Relaxed structures from a DFT study of Sc on Co's site at the basal ⟨a⟩ edge dislocation in Co (P63/mmc)

They can include metastable forms and reference structures, such as a clean host or a free molecule. Learned potentials proposed many of the starting structures, and made any amorphous part.

The defect in the perfect supercell (Co255Sc, net moment 419.3 μB), relaxed in RPBE with the first 22 atoms held:
256
Lattice="20.1267 0 0 10.0633 16.312 0 0 0 8.7151" pbc="T T T"
Co 8.805 6.117 0.726
Co 11.321 6.117 0.726
Co 18.869 10.195 0.726
Co 21.385 10.195 0.726
Co 10.063 0 1.453
Co 10.063 4.078 1.453
Co 20.127 12.234 1.453
Co 10.063 2.039 2.905
Co 10.063 6.117 2.905
Co 20.127 10.195 2.905
Co 20.126 14.273 2.905
Co 8.805 6.117 5.084
Co 11.321 6.117 5.084
Co 18.869 10.195 5.084
Co 21.385 10.195 5.084
Co 10.063 0 5.81
Co 10.063 4.078 5.81
Co 20.127 12.234 5.81
Co 10.063 2.039 7.263
Co 10.063 6.117 7.263
Co 20.127 10.195 7.263
Co 20.126 14.273 7.263
Co 3.795 2.05 0.727
Co 6.3 2.042 0.726
Co 8.809 2.041 0.726
Co 11.319 2.041 0.726
Co 13.828 2.042 0.726
Co 16.333 2.049 0.727
Co 18.819 2.139 0.71
Co 21.435 2.139 0.711
Co 3.778 6.126 0.727
Co 6.292 6.118 0.727
Co 13.835 6.118 0.727
Co 16.349 6.126 0.727
Co 18.866 6.126 0.73
Co 21.388 6.126 0.73
Co 6.285 10.186 0.726
Co 8.803 10.186 0.73
Co 11.324 10.186 0.73
Co 13.842 10.186 0.727
Co 16.355 10.194 0.727
Co 23.899 10.194 0.727
Co 8.756 14.173 0.71
Co 11.372 14.175 0.71
Co 13.859 14.262 0.727
Co 16.364 14.27 0.726
Co 18.873 14.271 0.726
Co 21.382 14.272 0.726
Co 23.891 14.27 0.725
Co 26.397 14.263 0.726
Co 2.614 -0.001 1.446
Co 17.51 0 1.446
Co 5.06 0 1.45
Co 7.56 0 1.452
Co 12.565 0 1.452
Co 15.065 0 1.45
Sc 20.125 0.001 1.463
Co 2.53 4.101 1.463
Co 5.038 4.084 1.454
Co 7.55 4.079 1.453
Co 12.574 4.079 1.452
Co 15.085 4.084 1.453
Co 17.594 4.101 1.464
Co 20.126 4.09 1.458
Co 5.03 8.156 1.455
Co 7.545 8.152 1.454
Co 10.062 8.151 1.454
Co 12.578 8.152 1.454
Co 15.093 8.156 1.455
Co 17.609 8.16 1.454
Co 20.125 8.161 1.453
Co 22.642 8.159 1.454
Co 10.062 12.222 1.458
Co 12.593 12.21 1.464
Co 15.102 12.227 1.454
Co 17.614 12.233 1.452
Co 22.638 12.233 1.452
Co 25.149 12.227 1.453
Co 27.657 12.21 1.463
Co 2.492 2.018 2.899
Co 5.031 2.042 2.905
Co 7.55 2.04 2.905
Co 12.578 2.04 2.905
Co 15.097 2.042 2.904
Co 17.636 2.018 2.899
Co 5.031 6.116 2.907
Co 7.548 6.115 2.906
Co 12.579 6.115 2.906
Co 15.096 6.116 2.907
Co 17.609 6.133 2.91
Co 20.127 6.126 2.913
Co 22.644 6.132 2.91
Co 7.546 10.18 2.91
Co 10.064 10.186 2.913
Co 12.581 10.18 2.91
Co 15.095 10.196 2.907
Co 17.611 10.197 2.906
Co 22.643 10.197 2.906
Co 25.159 10.196 2.907
Co 12.556 14.294 2.899
Co 15.094 14.27 2.905
Co 17.613 14.272 2.905
Co 22.642 14.272 2.905
Co 25.161 14.27 2.904
Co 27.7 14.294 2.898
Co 20.127 2.136 2.972
Co 10.064 14.177 2.972
Co 3.796 0 3.636
Co 6.3 -0.001 3.63
Co 8.808 0 3.631
Co 11.317 0 3.631
Co 13.825 0 3.63
Co 16.328 0 3.635
Co 3.774 4.075 3.631
Co 6.29 4.077 3.631
Co 8.805 4.078 3.631
Co 11.319 4.077 3.631
Co 13.834 4.077 3.631
Co 16.35 4.075 3.631
Co 18.854 4.1 3.644
Co 21.396 4.1 3.644
Co 6.286 8.15 3.632
Co 8.803 8.152 3.633
Co 11.32 8.152 3.633
Co 13.837 8.15 3.632
Co 16.35 8.161 3.633
Co 18.867 8.16 3.633
Co 21.384 8.16 3.633
Co 23.901 8.161 3.632
Co 8.791 12.212 3.644
Co 11.333 12.211 3.644
Co 13.838 12.236 3.631
Co 16.354 12.234 3.631
Co 18.869 12.234 3.631
Co 21.383 12.234 3.631
Co 23.897 12.234 3.631
Co 26.413 12.236 3.631
Co 1.298 -0.001 3.723
Co 18.827 -0.001 3.722
Co 3.776 2.044 5.079
Co 6.294 2.039 5.082
Co 8.808 2.04 5.083
Co 11.32 2.04 5.083
Co 13.834 2.039 5.082
Co 16.352 2.044 5.079
Co 18.867 2.05 5.118
Co 21.388 2.051 5.117
Co 3.776 6.12 5.084
Co 6.291 6.115 5.084
Co 13.836 6.115 5.085
Co 16.351 6.12 5.084
Co 18.87 6.126 5.094
Co 21.384 6.125 5.094
Co 6.288 10.192 5.084
Co 8.807 10.187 5.094
Co 11.321 10.187 5.094
Co 13.839 10.192 5.084
Co 16.354 10.197 5.085
Co 23.9 10.197 5.084
Co 8.804 14.261 5.118
Co 11.325 14.261 5.118
Co 13.839 14.268 5.079
Co 16.357 14.273 5.082
Co 18.871 14.273 5.083
Co 21.384 14.273 5.083
Co 23.898 14.273 5.082
Co 26.416 14.268 5.079
Co -0.001 0 5.83
Co 2.542 0 5.82
Co 5.046 0 5.809
Co 7.554 0 5.809
Co 12.57 0 5.808
Co 15.079 0 5.809
Co 17.583 0 5.82
Co 5.033 4.079 5.809
Co 7.548 4.077 5.809
Co 12.576 4.078 5.809
Co 15.091 4.079 5.809
Co 17.602 4.09 5.813
Co 20.125 4.083 5.816
Co 22.648 4.09 5.813
Co 10.062 8.149 5.81
Co 5.03 8.156 5.811
Co 7.544 8.152 5.81
Co 12.579 8.151 5.81
Co 15.093 8.156 5.811
Co 17.608 8.161 5.81
Co 20.125 8.163 5.81
Co 22.643 8.16 5.81
Co 7.539 12.222 5.813
Co 10.062 12.229 5.816
Co 12.585 12.221 5.814
Co 15.097 12.233 5.81
Co 17.612 12.234 5.809
Co 22.64 12.234 5.809
Co 25.154 12.232 5.809
Co 5.042 2.044 7.26
Co 7.553 2.04 7.261
Co 12.574 2.041 7.261
Co 15.086 2.044 7.26
Co 20.127 2.022 7.311
Co 2.536 2.051 7.264
Co 17.591 2.051 7.264
Co 5.034 6.118 7.262
Co 7.549 6.115 7.263
Co 12.578 6.115 7.263
Co 15.092 6.118 7.262
Co 17.605 6.128 7.266
Co 20.127 6.134 7.269
Co 22.648 6.128 7.266
Co 7.542 10.184 7.266
Co 10.064 10.178 7.269
Co 12.585 10.184 7.266
Co 15.098 10.194 7.262
Co 17.612 10.197 7.263
Co 22.642 10.197 7.262
Co 25.156 10.194 7.262
Co 10.064 14.29 7.31
Co 12.6 14.261 7.264
Co 15.105 14.268 7.26
Co 17.616 14.272 7.261
Co 22.638 14.272 7.261
Co 25.15 14.268 7.26
Co 27.655 14.261 7.264
Co 1.321 0 7.932
Co 18.803 0 7.932
Co 3.808 0 7.986
Co 6.304 0 7.986
Co 8.809 0 7.988
Co 11.316 0 7.988
Co 13.82 0 7.985
Co 16.317 0 7.986
Co 3.777 4.087 7.993
Co 6.292 4.08 7.988
Co 8.805 4.078 7.988
Co 11.318 4.078 7.988
Co 13.832 4.08 7.988
Co 16.347 4.087 7.993
Co 18.865 4.103 7.979
Co 21.386 4.102 7.98
Co 6.287 8.152 7.99
Co 8.803 8.151 7.989
Co 11.321 8.151 7.989
Co 13.837 8.152 7.99
Co 16.35 8.16 7.99
Co 18.866 8.161 7.989
Co 21.384 8.161 7.989
Co 23.9 8.16 7.989
Co 8.801 12.209 7.979
Co 11.322 12.209 7.98
Co 13.84 12.224 7.992
Co 16.355 12.232 7.988
Co 18.869 12.233 7.988
Co 21.382 12.233 7.988
Co 23.896 12.232 7.988
Co 26.41 12.225 7.992
